Relaxed structures: Zn0.5Mg0.5S0.4375Se0.1875Te0.375/Zn0.5625Cd0.4375Se on Zn0.5Mg0.5S0.4375Se0.1875Te0.375(110)

Each layer is strained to the substrate's lattice, and an alloy is one quasirandom cell.

Bulk Zn0.5Mg0.5S0.4375Se0.1875Te0.375, strained in its (110) plane (8 Mg, 7 S, 3 Se, 6 Te and 8 Zn atoms), relaxed in r2SCAN+rVV10:
32
Lattice="8.2689 0 0 0 11.694 0 0 0 8.2704" pbc="T T T"
S 6.297 4.499 0.946
Zn 8.236 5.866 0.948
Mg 4.192 5.88 0.981
S 6.209 10.095 1.033
Te 2.073 10.183 1.017
Zn 4.343 11.529 1.005
S 2.001 4.644 1.069
Zn 8.074 11.554 1.105
Mg 1.928 2.978 2.875
Zn 6.163 8.677 2.905
Te 4.206 1.484 3.015
Se 8.144 7.231 2.994
S 4.266 7.28 3.019
Se 8.218 1.355 3.077
Mg 6.365 3.19 3.102
Mg 2.122 8.488 3.16
Te 2.084 4.557 5.131
Zn 0.035 11.605 5.094
S 6.217 4.483 5.242
Mg 4.363 6.091 5.174
Se 1.946 10.003 5.223
Te 6.231 10.018 5.167
Mg 3.959 11.55 5.173
Mg 8.076 6.042 5.287
Zn 6.242 3.179 7.225
Te 8.195 1.42 7.257
Te 4.219 1.533 7.303
S 4.174 7.383 7.283
Zn 2.039 8.576 7.253
S 8.229 7.334 7.376
Zn 6.226 8.647 7.428
Mg 2.035 3.139 7.459

Bulk Zn0.5625Cd0.4375Se, strained in its (110) plane (7 Cd, 16 Se and 9 Zn atoms), relaxed in r2SCAN+rVV10:
32
Lattice="8.2689 0 0 0 11.694 0 0 0 8.2637" pbc="T T T"
Se 6.308 4.517 1.038
Se 2.05 10.206 1.036
Se 1.944 4.385 1.147
Zn 0.033 5.908 1.068
Cd 4.085 5.91 1.082
Zn 0.036 11.63 1.068
Zn 4.094 11.633 1.07
Se 6.212 10.331 1.155
Se 4.013 1.482 2.989
Se 0.117 1.329 3.102
Zn 2.002 2.888 3.076
Cd 6.255 2.877 3.089
Se 0.012 7.339 3.084
Se 4.145 7.581 3.1
Zn 2.009 8.802 3.075
Zn 6.283 8.805 3.074
Se 1.956 4.361 5.041
Zn 0.037 5.907 5.126
Cd 4.089 5.907 5.119
Se 6.319 10.229 5.051
Zn 0.04 11.626 5.131
Cd 4.089 11.625 5.121
Se 6.307 4.495 5.166
Se 1.943 10.103 5.167
Se 0.009 1.205 7.228
Cd 2.016 2.901 7.239
Cd 6.267 2.889 7.247
Se 0.122 7.215 7.24
Se 4.022 7.453 7.233
Se 4.139 1.35 7.337
Zn 1.995 8.797 7.259
Cd 6.279 8.804 7.265

A superlattice of the two layers (14 Cd, 16 Mg, 14 S, 38 Se, 12 Te and 34 Zn atoms), relaxed in r2SCAN:
128
Lattice="8.2689 0 0 0 11.694 0 0 0 33.0683" pbc="T T T"
Zn 4.304 11.578 0.94
S 2.006 4.502 1.03
Zn 0.022 5.779 1.007
Te 2.072 10.189 0.971
S 6.216 10.221 1.094
Zn 8.127 11.604 1.078
S 6.308 4.501 1.179
Mg 4.157 5.767 1.167
Mg 1.927 2.961 2.899
Zn 6.167 8.7 2.891
Te 4.198 1.483 2.993
Se 8.173 7.27 2.966
Se 8.227 1.361 3.082
S 4.265 7.305 3.084
Mg 2.137 8.532 3.15
Mg 6.364 3.148 3.246
Te 2.081 4.596 5.108
Zn 0.043 11.603 5.088
Mg 4.365 6.109 5.229
Se 1.96 10.02 5.228
Te 6.239 10.025 5.169
Mg 3.973 11.557 5.168
S 6.229 4.524 5.304
Mg 8.083 6.097 5.269
Te 8.205 1.444 7.237
Te 4.219 1.548 7.3
Zn 6.244 3.197 7.264
S 4.176 7.406 7.313
Zn 2.041 8.591 7.259
Mg 2.041 3.165 7.419
S 8.231 7.357 7.375
Zn 6.227 8.678 7.431
S 6.291 4.534 9.231
Zn 8.241 5.894 9.221
S 2.005 4.66 9.313
Mg 4.182 5.905 9.273
S 6.214 10.126 9.301
Te 2.074 10.192 9.306
Zn 4.337 11.548 9.283
Zn 8.088 11.584 9.352
Mg 1.94 3.025 11.137
Zn 6.168 8.689 11.162
Se 8.231 1.406 11.31
Te 4.199 1.505 11.305
Mg 6.358 3.202 11.347
S 4.262 7.304 11.293
Se 8.154 7.25 11.28
Mg 2.124 8.509 11.466
Zn 0.059 11.639 13.305
Te 2.082 4.603 13.396
Mg 4.361 6.113 13.441
Te 6.252 10.064 13.388
S 6.23 4.518 13.46
Se 1.955 10.057 13.509
Mg 3.976 11.574 13.475
Mg 8.087 6.099 13.598
Zn 6.255 3.12 15.356
S 4.141 7.535 15.447
Te 8.233 1.401 15.477
Te 4.211 1.509 15.636
Zn 2.038 8.732 15.594
Mg 2.046 3.119 15.665
S 8.264 7.432 15.681
Zn 6.227 8.716 15.652
Se 6.314 4.526 17.38
Cd 4.123 5.991 17.482
Zn 8.25 6.02 17.571
Se 2.061 10.181 17.599
Se 6.202 10.202 17.624
Zn 0.002 11.571 17.621
Se 1.934 4.525 17.742
Zn 4.125 11.589 17.688
Cd 6.244 2.907 19.479
Se 0.093 1.321 19.626
Se 4.008 1.485 19.562
Zn 1.984 2.897 19.601
Se 4.131 7.544 19.605
Zn 2.001 8.781 19.634
Zn 6.255 8.79 19.623
Se 8.253 7.341 19.651
Se 1.938 4.333 21.595
Se 6.304 4.459 21.627
Cd 4.08 5.868 21.629
Se 6.301 10.23 21.582
Zn 0.027 5.888 21.666
Se 1.934 10.098 21.708
Zn 0.027 11.628 21.671
Cd 4.075 11.628 21.691
Cd 6.264 2.895 23.748
Se 8.263 1.186 23.78
Cd 2.006 2.881 23.797
Se 0.109 7.198 23.772
Se 4.014 7.409 23.755
Zn 1.996 8.772 23.788
Cd 6.259 8.782 23.79
Se 4.139 1.347 23.896
Se 6.308 4.482 25.842
Se 2.05 10.175 25.825
Zn 0.025 5.893 25.866
Cd 4.087 5.888 25.895
Zn 0.028 11.588 25.876
Zn 4.092 11.606 25.872
Se 1.936 4.367 25.966
Se 6.201 10.293 25.959
Se 4.003 1.448 27.782
Se 0.112 1.275 27.924
Zn 1.989 2.849 27.885
Cd 6.25 2.83 27.9
Se 0.005 7.321 27.876
Se 4.139 7.544 27.933
Zn 2.009 8.784 27.867
Zn 6.272 8.786 27.891
Se 1.958 4.314 29.85
Zn 0.031 5.847 29.88
Cd 4.098 5.861 29.949
Se 6.311 10.192 29.891
Cd 4.087 11.607 29.918
Se 6.31 4.439 29.985
Se 1.95 10.061 29.959
Zn 0.032 11.598 29.985
Se 0.093 7.12 31.996
Zn 2.032 8.619 31.957
Se 8.237 1.238 32.067
Se 4.184 1.395 32.089
Cd 2.019 2.903 32.1
Cd 6.263 8.729 32.078
Cd 6.274 2.992 32.188
Se 4.064 7.273 32.165
